Relaxed surfaces of VSi2 (P6222)

Miller indices refer to the conventional cell with roughly a = 4.5 Å, c = 6.3 Å. A slab's termination, or an adsorbate's site, needn't be the most stable one. Unless it was free, the lattice is the bulk crystal's, which may come from another functional.

A (0001) slab (12 Si and 6 V atoms, net moment 4 μB), relaxed in r2SCAN:
18
Lattice="4.5303 0 0 -2.2651 3.9233 0 0 0 25.102" pbc="T T F"
Si 1.165 0.644 7.232
Si 1.1 3.279 7.232
V -1.133 1.962 7.316
V 2.265 0 9.393
Si 0.008 1.275 9.378
Si 2.258 2.649 9.378
Si 3.425 0.641 11.494
V 1.133 1.962 11.497
Si -1.16 3.282 11.494
Si 1.106 0.641 13.608
V -1.133 1.962 13.605
Si 1.16 3.282 13.608
V 2.265 0 15.709
Si -0.008 1.275 15.724
Si 2.273 2.649 15.724
V 1.133 1.962 17.786
Si 3.365 0.644 17.87
Si -1.1 3.279 17.87

A (11-21) slab (30 Si and 15 V atoms, net moment 1.8 μB), relaxed in r2SCAN:
45
Lattice="7.7802 0 0 3.8233 6.7759 0 0 0 23.8527" pbc="T T F"
Si 10.032 6.713 7.283
Si 4.854 2.152 7.391
V 3.571 4.404 7.448
Si 3.373 0.201 7.595
Si 1.818 2.623 7.614
V 8.477 4.862 7.734
Si 6.036 4.24 7.901
Si 4.652 6.532 7.947
V 7.276 2.007 8.087
Si 3.605 2.853 9.41
V 4.952 0.636 9.491
Si 10.077 5.175 9.517
V 1.902 1.07 9.727
Si 8.379 3.402 9.8
Si 7.084 5.585 9.753
Si 6 2.808 10.076
V 4.684 5.014 10.135
Si 7.325 0.485 10.171
Si 3.599 1.375 11.584
V 2.3 3.625 11.59
Si 8.767 5.875 11.577
Si 8.389 1.833 11.926
V 7.057 4.113 11.926
Si 5.728 6.39 11.926
V 5.997 1.241 12.263
Si 4.683 3.49 12.275
Si 3.362 5.779 12.269
Si 2.305 2.097 13.681
V 7.439 6.623 13.718
Si 8.714 4.393 13.777
V 0.638 0.332 14.126
Si 7.027 2.612 14.053
Si 5.762 4.813 14.099
Si 4.649 2.005 14.336
V 3.34 4.238 14.362
Si 9.852 6.501 14.443
V 8.785 2.888 15.766
Si 2.31 0.621 15.905
Si 7.449 5.065 15.952
V 5.708 3.245 16.118
Si 7.106 1.168 16.239
Si 4.495 5.4 16.258
V 4.694 0.516 16.404
Si 9.849 5.069 16.461
Si 3.331 2.8 16.57

A (10-11) slab (24 Si and 12 V atoms), relaxed in r2SCAN:
36
Lattice="4.5303 0 0 2.2651 7.4431 0 0 0 27.9232" pbc="T T F"
Si 1.205 1.712 7.387
Si 4.559 6.92 7.888
V 3.481 1.711 8.439
Si 3.258 4.143 8.389
V 2.265 6.297 8.964
V 1.088 3.416 9.527
Si 1.173 0.924 9.603
Si 4.532 5.573 9.977
Si 3.371 0.281 10.604
Si 3.359 2.758 10.656
Si 2.254 4.88 11.176
Si 1.15 2.082 11.747
V 3.411 7.008 11.729
V 4.526 4.209 12.29
V 3.392 1.372 12.852
Si 5.695 6.327 12.861
Si 2.266 3.535 13.383
Si 1.11 0.679 13.968
Si 3.376 5.659 13.955
Si 4.531 2.803 14.54
Si 3.43 0.011 15.062
V 5.657 4.966 15.071
V 2.261 2.129 15.633
Si 3.415 4.256 16.176
V 3.411 6.773 16.194
Si 4.519 1.458 16.747
Si 1.093 3.58 17.267
Si 5.636 6.057 17.319
Si 2.266 0.765 17.947
Si 3.438 5.414 18.321
V 3.353 2.922 18.396
V 4.53 0.041 18.959
Si 0.993 2.195 19.534
V 5.746 4.627 19.484
Si 4.559 6.861 20.035
Si 3.47 4.626 20.536

A (11-20) slab (60 Si and 30 V atoms, net moment 11.3 μB), relaxed in r2SCAN:
90
Lattice="7.8466 0 0 0 12.6503 0 0 0 25.8857" pbc="T T F"
Si 2.688 9.34 7.236
Si 5.159 9.636 7.236
V 0 9.488 7.347
Si 7.183 7.354 8.332
Si 0.664 11.621 8.332
Si 4.688 1.078 8.418
Si 7.288 1.054 8.443
Si 3.158 5.247 8.418
Si 0.558 5.271 8.443
Si 4.5 7.416 8.359
Si 3.346 11.56 8.359
V 2.052 1.013 8.521
V 5.795 5.312 8.521
V 1.915 7.37 8.506
V 5.932 11.606 8.506
Si 6.466 3.12 9.432
Si 1.381 3.205 9.432
V 3.923 3.163 9.534
Si 1.287 9.524 9.528
Si 6.559 9.452 9.528
V 3.923 9.488 9.578
Si 0.673 1.06 10.636
Si 7.174 5.266 10.636
Si 0.587 7.393 10.616
Si 7.26 11.582 10.616
Si 3.337 1.04 10.713
V 5.928 1.034 10.706
V 1.918 5.291 10.706
Si 4.509 5.286 10.713
Si 3.25 7.378 10.704
V 5.85 7.383 10.673
V 1.997 11.592 10.673
Si 4.596 11.598 10.704
V 0 3.163 11.749
Si 2.643 3.161 11.769
Si 5.204 3.164 11.769
V 0 9.488 11.829
Si 2.64 9.482 11.833
Si 5.207 9.493 11.833
V 1.99 1.05 12.94
Si 4.589 1.058 12.927
Si 3.258 5.267 12.927
V 5.857 5.275 12.94
V 1.933 7.375 12.946
Si 4.532 7.382 12.928
Si 3.314 11.594 12.928
V 5.913 11.6 12.946
Si 7.238 1.056 12.958
Si 0.609 5.269 12.958
Si 7.181 7.383 12.958
Si 0.666 11.592 12.958
Si 1.284 3.157 14.052
V 3.923 3.163 14.056
Si 6.563 3.168 14.052
Si 1.28 9.486 14.117
V 3.923 9.488 14.136
Si 6.566 9.49 14.117
Si 0.673 1.053 15.181
V 5.92 1.058 15.213
V 1.927 5.267 15.213
Si 7.173 5.273 15.181
Si 0.586 7.365 15.172
Si 3.251 7.385 15.25
V 5.842 7.359 15.179
V 2.005 11.616 15.179
Si 4.596 11.591 15.25
Si 7.261 11.611 15.172
Si 3.336 1.068 15.269
Si 4.51 5.257 15.269
V 0 3.163 16.307
Si 5.211 3.127 16.358
Si 2.636 3.198 16.358
V 0 9.488 16.352
Si 5.304 9.446 16.454
Si 2.543 9.53 16.454
V 2.009 1.044 17.38
V 5.838 5.281 17.38
V 1.872 7.338 17.365
Si 4.482 7.379 17.443
Si 3.365 11.596 17.443
V 5.975 11.638 17.365
Si 7.269 1.09 17.527
Si 0.577 5.235 17.527
Si 7.082 7.403 17.468
Si 0.765 11.572 17.468
Si 4.587 1.029 17.553
Si 3.26 5.296 17.553
V 3.923 3.163 18.538
Si 1.235 3.015 18.65
Si 6.611 3.311 18.65

A (21-31) slab (48 Si and 24 V atoms, net moment 2.7 μB), relaxed in r2SCAN with the first 27 atoms held:
72
Lattice="7.7802 0 0 1.1854 10.0086 0 0 0 25.9219" pbc="T T F"
V 7.054 5.161 10.913
Si 3.361 6.841 10.883
Si 3.61 2.403 11.177
Si 0.609 2.927 11.4
Si 4.68 4.609 11.423
Si 4.961 0.168 11.611
Si 1.896 0.774 11.869
V 5.999 2.415 11.875
V 7.449 7.984 12.116
Si 7.318 0.221 12.327
V 4.416 8.549 12.356
Si 0.972 5.792 12.62
Si 5.751 6.315 12.844
Si 2.042 7.998 12.867
Si 2.323 3.556 13.055
Si 7.038 4.162 13.313
V 3.361 5.803 13.319
V 3.626 1.364 13.56
V 0.593 1.928 13.8
Si 4.68 3.609 13.771
Si 6.114 9.18 14.064
Si 5.999 1.377 14.311
Si 3.113 9.703 14.287
Si 7.465 6.944 14.499
Si 4.4 7.55 14.757
V 8.504 9.192 14.763
V 0.988 4.752 15.003
Si 6.116 0.043 7.268
Si 3.304 0.268 7.654
V 7.285 2.151 7.669
V 8.69 7.873 7.922
Si 0.819 0.013 8.018
V 5.807 8.321 8.124
Si 2.254 5.683 8.321
Si 3.376 7.817 8.405
Si 6.968 6.162 8.475
Si 3.567 3.499 8.765
Si 0.696 3.918 8.906
V 4.643 5.679 9.068
V 4.945 1.22 9.262
V 1.962 1.727 9.413
Si 5.983 3.503 9.359
Si 7.429 9.058 9.759
Si 7.326 1.213 10.011
Si 4.441 9.494 9.975
Si 0.977 6.784 10.174
V 2.04 9.032 10.428
Si 5.74 7.392 10.453
V 2.291 4.616 10.704
Si 2.037 6.999 15.196
V 5.771 5.303 15.311
Si 2.261 2.585 15.548
Si 3.387 4.784 15.731
Si 7.093 3.068 15.782
Si 3.646 0.353 15.892
V 4.67 2.587 16.134
Si 0.573 0.917 16.184
V 6.115 8.152 16.415
Si 5.981 0.372 16.715
V 3.069 8.713 16.672
Si 7.45 5.929 17.007
Si 4.409 6.573 17.19
Si 8.485 8.148 17.182
V 2.054 5.956 17.511
Si 1.008 3.681 17.565
V 2.385 1.472 17.817
Si 5.82 4.125 17.757
Si 3.401 3.806 18.021
V 7.056 2.035 18.085
Si 5 9.435 18.132
Si 1.694 9.999 18.481
Si 4.71 1.764 18.643

A (21-30) slab (42 Si and 21 V atoms, net moment 6.1 μB), relaxed in r2SCAN with the first 24 atoms held:
63
Lattice="6.3252 0 0 0 11.9859 0 0 0 25.2173" pbc="T T F"
V 3.163 4.709 10.746
V 1.054 10.702 10.746
Si 5.271 9.397 10.969
Si 3.163 2.109 11.246
Si 1.054 8.144 11.21
V 5.271 6.849 11.487
Si 3.163 11.589 11.729
Si 1.054 5.554 11.765
Si 5.271 4.302 12.006
V 1.054 2.996 12.229
V 3.163 8.989 12.229
Si 5.271 1.691 12.452
Si 1.054 0.438 12.693
Si 3.163 6.39 12.729
V 5.271 11.13 12.97
Si 3.163 3.884 13.212
Si 1.054 9.835 13.248
Si 5.271 8.582 13.489
V 3.163 1.284 13.712
V 1.054 7.277 13.712
Si 5.271 5.972 13.935
Si 1.054 4.719 14.176
Si 3.163 10.671 14.212
V 5.271 3.425 14.453
Si 3.036 10.455 7.434
V 1.089 2.047 7.913
V 3.137 8.063 7.889
Si 5.195 0.97 8.032
Si 3.134 5.508 8.262
Si 0.968 11.512 8.281
Si 3.287 3.019 8.632
V 5.211 10.303 8.608
Si 1.008 8.949 8.696
Si 5.287 7.724 8.948
V 3.111 0.408 9.206
V 1.074 6.442 9.362
Si 5.27 5.15 9.482
Si 1.062 3.873 9.665
Si 3.13 9.769 9.801
V 5.271 2.569 10.045
Si 1.048 1.264 10.317
Si 3.186 7.292 10.252
Si 5.263 0.036 10.489
Si 3.153 8.186 14.648
Si 1.057 2.122 14.727
Si 5.259 0.884 14.972
V 1.043 11.576 15.14
V 3.156 5.602 15.232
Si 5.297 10.247 15.352
Si 1.048 8.992 15.722
Si 3.178 3.075 15.756
V 5.239 7.713 15.91
Si 0.964 6.364 16.197
Si 3.149 0.364 16.282
Si 5.204 5.045 16.468
V 0.972 3.826 16.567
V 3.2 9.862 16.654
Si 5.24 2.458 16.927
Si 2.97 7.493 16.993
Si 1.067 1.334 17.123
V 5.361 11.891 17.283
Si 1.207 10.845 17.639
Si 5.411 9.42 17.676
